Relaxed crystal structures

TiAs2 (Pnnm), relaxed in PBEsol:
{"group": "Pnnm", "cell": {"a": 8.837, "b": 13.106, "c": 3.453}, "sites": [["Ti", "4g", 0.019, 0.2469, 0], ["Ti", "4g", 0.172, 0.9929, 0], ["As", "4g", 0.1141, 0.4416, 0], ["As", "4g", 0.2737, 0.8017, 0], ["As", "4g", 0.3358, 0.1606, 0], ["As", "4g", 0.4887, 0.6002, 0]]}

TiTc2 (I4/mmm), relaxed in r2SCAN:
{"group": "I4/mmm", "cell": {"a": 3.071, "c": 9.296}, "sites": [["Ti", "2a", 0, 0, 0], ["Tc", "4e", 0, 0, 0.332]]}
